Relaxed structures: P63mc BeO(11-20) on P63mc CuI(10-10)

3 cells of BeO(11-20) on 2 of CuI(10-10), with [0001] along [1-210]; the film is strained by −0.3% and −3.4% in the plane and +0.9% along its normal. The learned potential PET-MAD placed the film on the substrate, for up to three pairs of terminations. DFT then relaxed up to 6 Å on each side of the interface, with the rest of the substrate held and the rest of the film rigid, and the same atoms of each slab alone.

The interface (72 Be, 20 Cu, 20 I and 72 O atoms), relaxed in r2SCAN+rVV10:
184
Lattice="4.2159 0 0 0 13.9279 0 0 0 48" pbc="T T F"
I 4.066 4.54 7.384
I 4.066 11.504 7.384
I 1.643 1.147 8.647
I 1.643 8.111 8.647
Cu 1.963 3.825 8.659
Cu 3.689 6.647 8.707
Cu 1.963 10.789 8.659
Cu 3.689 13.611 8.707
Cu 2.182 0.07 10.921
Cu 2.182 7.034 10.921
I 2.102 4.436 11.169
I 2.102 11.4 11.169
I 0 0.901 12.33
Cu 0 3.484 12.33
I 0 7.865 12.33
Cu 0 10.448 12.33
Cu 0 0.002 14.764
I 0 4.383 14.764
Cu 0 6.966 14.764
I 0 11.347 14.764
I 2.108 0.901 15.981
Cu 2.108 3.484 15.981
I 2.108 7.865 15.981
Cu 2.108 10.448 15.981
Cu 2.108 0.002 18.415
I 2.108 4.383 18.415
Cu 2.108 6.966 18.415
I 2.108 11.347 18.415
I 4.214 0.967 19.441
I 4.215 7.956 19.535
Cu 0 3.545 19.846
Cu 0 10.557 19.751
Cu 2.107 3.397 21.423
Cu 4.194 0.039 21.884
Cu 0.018 7.253 21.999
I 4.215 4.683 22.209
I 4.21 11.455 22.221
I 2.087 1.193 22.74
I 2.122 8.124 23.153
Cu 2.091 10.654 23.548
O 2.211 10.885 25.673
O 2.218 1.568 25.85
O 0.106 3.101 25.782
O 2.211 6.142 25.789
Be 1.616 7.57 25.815
O 0.098 7.693 25.782
O 0.104 12.411 25.765
Be 3.722 11.015 25.908
Be 1.596 12.296 25.925
Be 3.712 1.712 25.962
Be 1.598 2.958 25.966
Be 3.699 6.309 25.957
O 2.186 8.508 27.045
Be 3.801 8.508 27.03
Be 1.69 10.032 27.018
O 0.079 10.081 27.047
O 0.087 0.788 27.123
Be 1.697 0.777 27.102
O 2.19 3.86 27.13
Be 3.8 3.884 27.077
O 0.082 5.416 27.127
Be 1.691 5.401 27.079
O 2.194 13.149 27.105
Be 3.805 13.188 27.073
Be 1.689 7.745 28.445
O 2.185 10.819 28.42
O 2.188 1.538 28.495
Be 3.799 1.556 28.496
O 0.08 3.102 28.481
Be 1.692 3.097 28.494
O 2.186 6.195 28.471
Be 3.798 6.201 28.48
O 0.075 7.764 28.454
Be 3.8 10.835 28.458
O 0.079 12.389 28.459
Be 1.69 12.376 28.475
O 0.081 0.773 29.831
Be 1.692 0.773 29.828
O 2.188 3.874 29.831
Be 3.8 3.878 29.82
O 0.08 5.43 29.826
Be 1.692 5.428 29.817
O 2.186 8.515 29.809
Be 3.8 8.514 29.807
O 0.079 10.074 29.807
Be 1.694 10.061 29.803
O 2.188 13.143 29.819
Be 3.8 13.154 29.818
O 2.187 1.547 31.175
Be 3.799 1.552 31.174
O 0.079 3.105 31.175
Be 1.691 3.099 31.175
O 2.187 6.19 31.175
Be 3.799 6.195 31.174
O 0.079 7.747 31.175
Be 1.691 7.742 31.175
O 2.187 10.832 31.175
Be 3.799 10.838 31.174
O 0.079 12.39 31.175
Be 1.691 12.385 31.175
O 0.079 0.784 32.531
Be 1.691 0.778 32.531
O 2.187 3.868 32.531
Be 3.799 3.874 32.531
O 0.079 5.426 32.531
Be 1.691 5.421 32.531
O 2.187 8.511 32.531
Be 3.799 8.516 32.531
O 0.079 10.069 32.531
Be 1.691 10.063 32.531
O 2.187 13.154 32.531
Be 3.799 13.159 32.531
O 2.187 1.547 33.888
Be 3.799 1.552 33.887
O 0.079 3.105 33.888
Be 1.691 3.099 33.888
O 2.187 6.19 33.888
Be 3.799 6.195 33.887
O 0.079 7.747 33.888
Be 1.691 7.742 33.888
O 2.187 10.832 33.888
Be 3.799 10.838 33.887
O 0.079 12.39 33.888
Be 1.691 12.385 33.888
O 0.079 0.784 35.244
Be 1.691 0.778 35.244
O 2.187 3.868 35.244
Be 3.799 3.874 35.244
O 0.079 5.426 35.244
Be 1.691 5.421 35.244
O 2.187 8.511 35.244
Be 3.799 8.516 35.244
O 0.079 10.069 35.244
Be 1.691 10.063 35.244
O 2.187 13.154 35.244
Be 3.799 13.159 35.244
O 2.187 1.547 36.6
Be 3.799 1.552 36.6
O 0.079 3.105 36.6
Be 1.691 3.099 36.601
O 2.187 6.19 36.6
Be 3.799 6.195 36.6
O 0.079 7.747 36.6
Be 1.691 7.742 36.601
O 2.187 10.832 36.6
Be 3.799 10.838 36.6
O 0.079 12.39 36.6
Be 1.691 12.385 36.601
Be 1.687 0.773 37.934
Be 3.795 3.879 37.934
Be 1.687 5.416 37.934
Be 3.795 8.522 37.934
Be 1.687 10.058 37.934
Be 3.795 13.164 37.934
O 0.078 0.788 37.951
O 2.186 3.864 37.951
O 0.078 5.43 37.951
O 2.186 8.506 37.951
O 0.078 10.073 37.951
O 2.186 13.149 37.951
O 2.19 1.542 39.31
Be 3.8 1.569 39.345
O 0.082 3.111 39.309
Be 1.692 3.083 39.346
O 2.19 6.184 39.31
Be 3.8 6.212 39.345
Be 1.692 7.726 39.346
O 0.082 7.753 39.309
O 2.19 10.827 39.31
Be 3.8 10.855 39.345
O 0.082 12.396 39.309
Be 1.692 12.369 39.346
Be 1.593 0.619 40.456
Be 3.7 4.036 40.454
Be 1.593 5.261 40.456
Be 3.7 8.678 40.454
Be 1.593 9.904 40.456
Be 3.7 13.321 40.454
O 0.103 0.78 40.642
O 2.211 3.872 40.643
O 0.103 5.423 40.642
O 2.211 8.515 40.643
O 0.103 10.066 40.642
O 2.211 13.158 40.643

The strained slab of P63mc BeO(11-20) alone (72 Be and 72 O atoms), relaxed in r2SCAN+rVV10:
144
Lattice="4.2159 0 0 0 13.9279 0 0 0 28" pbc="T T F"
O 2.206 1.567 6.557
O 0.099 3.11 6.557
O 2.207 6.209 6.557
O 0.099 7.753 6.557
O 2.206 10.852 6.557
O 0.099 12.395 6.557
Be 3.696 1.722 6.736
Be 1.588 2.955 6.735
Be 3.696 6.364 6.735
Be 1.589 7.598 6.735
Be 3.696 11.007 6.735
Be 1.589 12.24 6.735
Be 1.691 0.775 7.848
Be 3.799 3.901 7.848
Be 1.691 5.418 7.848
Be 3.799 8.544 7.848
Be 1.69 10.061 7.848
Be 3.799 13.186 7.848
O 0.077 0.802 7.888
O 2.185 3.875 7.888
O 0.077 5.444 7.888
O 2.185 8.518 7.888
O 0.077 10.087 7.888
O 2.185 13.16 7.888
O 2.183 1.554 9.253
Be 3.795 1.567 9.268
O 0.075 3.122 9.252
Be 1.687 3.109 9.268
O 2.183 6.196 9.252
Be 3.795 6.21 9.268
O 0.075 7.765 9.252
Be 1.687 7.751 9.268
O 2.183 10.839 9.252
Be 3.795 10.852 9.268
O 0.074 12.407 9.252
Be 1.687 12.394 9.268
O 0.076 0.795 10.609
Be 1.688 0.79 10.605
O 2.184 3.881 10.61
Be 3.796 3.885 10.605
O 0.076 5.438 10.61
Be 1.688 5.433 10.605
O 2.184 8.523 10.61
Be 3.796 8.528 10.605
O 0.076 10.08 10.61
Be 1.689 10.076 10.605
O 2.184 13.166 10.61
Be 3.796 13.171 10.605
O 2.184 1.559 11.962
Be 3.796 1.564 11.962
O 0.075 3.117 11.962
Be 1.688 3.111 11.962
O 2.184 6.201 11.962
Be 3.796 6.207 11.962
O 0.075 7.759 11.962
Be 1.688 7.754 11.962
O 2.184 10.844 11.962
Be 3.796 10.85 11.962
O 0.075 12.402 11.962
Be 1.688 12.396 11.962
O 0.075 0.795 13.319
Be 1.688 0.79 13.319
O 2.184 3.88 13.319
Be 3.796 3.886 13.318
O 0.075 5.438 13.319
Be 1.688 5.433 13.319
O 2.184 8.523 13.319
Be 3.796 8.528 13.318
O 0.075 10.081 13.319
Be 1.688 10.075 13.319
O 2.184 13.165 13.319
Be 3.796 13.171 13.318
O 2.184 1.559 14.675
Be 3.796 1.564 14.675
O 0.075 3.117 14.675
Be 1.688 3.111 14.675
O 2.184 6.201 14.675
Be 3.796 6.207 14.675
O 0.075 7.759 14.675
Be 1.688 7.754 14.675
O 2.184 10.844 14.675
Be 3.796 10.85 14.675
O 0.075 12.402 14.675
Be 1.688 12.396 14.675
O 0.075 0.795 16.031
Be 1.688 0.79 16.032
O 2.184 3.88 16.032
Be 3.796 3.886 16.031
O 0.075 5.438 16.031
Be 1.688 5.433 16.032
O 2.184 8.523 16.032
Be 3.796 8.528 16.031
O 0.075 10.081 16.031
Be 1.688 10.075 16.032
O 2.184 13.165 16.032
Be 3.796 13.171 16.031
O 2.184 1.559 17.388
Be 3.796 1.564 17.388
O 0.075 3.117 17.388
Be 1.688 3.111 17.388
O 2.184 6.201 17.388
Be 3.796 6.207 17.388
O 0.075 7.759 17.388
Be 1.688 7.754 17.388
O 2.184 10.844 17.388
Be 3.796 10.85 17.388
O 0.075 12.402 17.388
Be 1.688 12.396 17.388
O 0.075 0.8 18.738
Be 1.684 0.785 18.721
O 2.183 3.876 18.739
Be 3.792 3.891 18.721
O 0.075 5.442 18.738
Be 1.684 5.428 18.721
O 2.183 8.518 18.739
Be 3.792 8.534 18.721
O 0.075 10.085 18.738
Be 1.684 10.07 18.721
O 2.183 13.161 18.739
Be 3.792 13.176 18.721
O 2.187 1.554 20.097
Be 3.797 1.581 20.132
O 0.079 3.123 20.097
Be 1.689 3.095 20.133
O 2.187 6.196 20.097
Be 3.797 6.224 20.132
Be 1.689 7.738 20.133
O 0.079 7.765 20.097
O 2.187 10.839 20.097
Be 3.797 10.866 20.132
O 0.079 12.408 20.097
Be 1.689 12.381 20.133
Be 1.59 0.631 21.243
Be 3.697 4.047 21.242
Be 1.59 5.273 21.243
Be 3.697 8.69 21.242
Be 1.59 9.916 21.243
Be 3.697 13.333 21.242
O 0.1 0.792 21.43
O 2.207 3.884 21.43
O 0.1 5.435 21.43
O 2.207 8.527 21.43
O 0.1 10.078 21.43
O 2.207 13.17 21.43
